Relaxed structures: F-43m GaAs(110) on I-42d CdSnP2(110)

2 cells of GaAs(110) on 1 of CdSnP2(110), with [1-12] along [1-11]; the film is strained by +4.6% and +2.3% in the plane and −1.4% along its normal. The learned potential PET-MAD placed the film on the substrate, for up to three pairs of terminations. DFT then relaxed up to 6 Å on each side of the interface, with the rest of the substrate held and the rest of the film rigid, and the same atoms of each slab alone.

The interface (24 As, 11 Cd, 24 Ga, 22 P and 11 Sn atoms), relaxed in r2SCAN+rVV10:
92
Lattice="7.1345 0 0 -2.2365 6.7749 0 0 0 60.48" pbc="T T F"
P 2.388 6.079 7.69
P -0.136 2.598 7.963
Sn 6.722 0.167 8.487
Cd 2.161 3.69 8.464
Cd 1.385 6.757 10.001
Sn 5.981 3.425 10.117
P -1.054 5.945 10.112
P 3.621 2.551 10.199
P 0.04 2.584 12.194
Sn 2.427 3.386 12.248
P 2.462 5.911 12.226
Cd 7.121 0.014 12.26
Sn 3.567 0 14.318
P 3.601 2.514 14.285
Cd -1.118 3.388 14.318
P -1.046 5.955 14.351
Sn 0 0 16.408
P 0.034 2.514 16.441
Cd 2.449 3.388 16.408
P 2.521 5.955 16.375
Cd 3.567 0 18.498
P 3.64 2.567 18.531
Sn -1.118 3.388 18.498
P -1.084 5.902 18.465
Cd 0 0 20.588
P 0.072 2.567 20.555
Sn 2.449 3.388 20.588
P 2.483 5.902 20.621
P 3.601 2.514 22.645
Sn 3.567 0 22.678
Cd -1.118 3.388 22.678
P -1.046 5.955 22.711
P 2.514 5.954 24.737
P 0.03 2.516 24.819
Cd 2.441 3.391 24.753
Sn 4.891 6.772 24.758
P -1.074 5.908 26.802
P 3.617 2.551 26.875
Sn 5.991 3.393 26.867
Cd 1.34 6.756 26.867
Sn 2.488 3.428 28.944
Cd 4.878 6.719 28.912
P 0.075 2.543 28.95
P 2.472 5.922 28.978
Ga -0.978 3.361 30.941
As 3.805 2.382 30.98
As -0.915 5.821 30.962
Ga 1.418 6.602 30.951
As 0.218 2.398 32.879
Ga 2.57 3.293 32.927
As 2.677 5.803 32.911
Ga -2.089 6.651 32.919
As 3.788 2.406 34.871
Ga -0.978 3.278 34.859
As -0.897 5.796 34.888
Ga 1.464 6.662 34.872
As 0.218 2.409 36.838
Ga 2.584 3.276 36.838
As 2.667 5.797 36.838
Ga -2.102 6.664 36.838
As 3.785 2.409 38.807
Ga -0.983 3.276 38.807
As -0.9 5.797 38.807
Ga 1.466 6.664 38.807
As 0.218 2.409 40.776
Ga 2.584 3.276 40.776
As 2.667 5.797 40.776
Ga -2.102 6.664 40.776
As 3.785 2.409 42.745
Ga -0.983 3.276 42.746
As -0.9 5.797 42.745
Ga 1.466 6.664 42.746
As 0.218 2.409 44.714
Ga 2.584 3.276 44.715
As 2.667 5.797 44.714
Ga -2.102 6.664 44.715
As 3.785 2.409 46.684
Ga -0.983 3.276 46.684
As -0.9 5.797 46.684
Ga 1.466 6.664 46.684
Ga 2.576 3.282 48.644
Ga -2.109 6.669 48.644
As 0.199 2.422 48.663
As 2.648 5.809 48.663
As 3.796 2.399 50.623
As -0.89 5.787 50.623
Ga -0.977 3.271 50.694
Ga 1.472 6.659 50.694
Ga 6.933 0.121 52.142
Ga 2.247 3.509 52.142
As 0.08 2.499 52.79
As 2.529 5.887 52.79

The strained slab of F-43m GaAs(110) alone (24 As and 24 Ga atoms), relaxed in r2SCAN+rVV10:
48
Lattice="7.1345 0 0 -2.2365 6.7749 0 0 0 35.84" pbc="T T F"
As 3.646 2.499 6.891
As -1.039 5.886 6.891
Ga 3.366 0.121 7.538
Ga 5.813 3.509 7.539
Ga 2.589 3.272 8.986
Ga -2.094 6.659 8.987
As 0.228 2.4 9.057
As 2.678 5.787 9.058
As 3.767 2.422 11.016
Ga -0.991 3.282 11.037
As -0.918 5.809 11.017
Ga 1.459 6.669 11.037
As 0.218 2.409 12.997
Ga 2.584 3.276 12.998
As 2.667 5.797 12.997
Ga -2.102 6.664 12.998
As 3.785 2.409 14.966
Ga -0.983 3.276 14.967
As -0.9 5.797 14.966
Ga 1.466 6.664 14.967
As 0.218 2.409 16.936
Ga 2.584 3.276 16.936
As 2.667 5.797 16.936
Ga -2.102 6.664 16.936
As 3.785 2.409 18.905
Ga -0.983 3.276 18.905
As -0.9 5.797 18.905
Ga 1.466 6.664 18.905
As 0.218 2.409 20.874
Ga 2.584 3.276 20.874
As 2.667 5.797 20.874
Ga -2.102 6.664 20.874
As 3.785 2.409 22.843
Ga -0.983 3.276 22.843
As -0.9 5.797 22.843
Ga 1.466 6.664 22.843
As 0.199 2.422 24.823
Ga 2.576 3.282 24.803
As 2.648 5.809 24.823
Ga -2.109 6.669 24.803
As 3.796 2.399 26.783
As -0.89 5.787 26.783
Ga -0.977 3.271 26.853
Ga 1.472 6.659 26.853
Ga 6.933 0.121 28.301
Ga 2.247 3.509 28.301
As 0.08 2.499 28.949
As 2.529 5.887 28.949
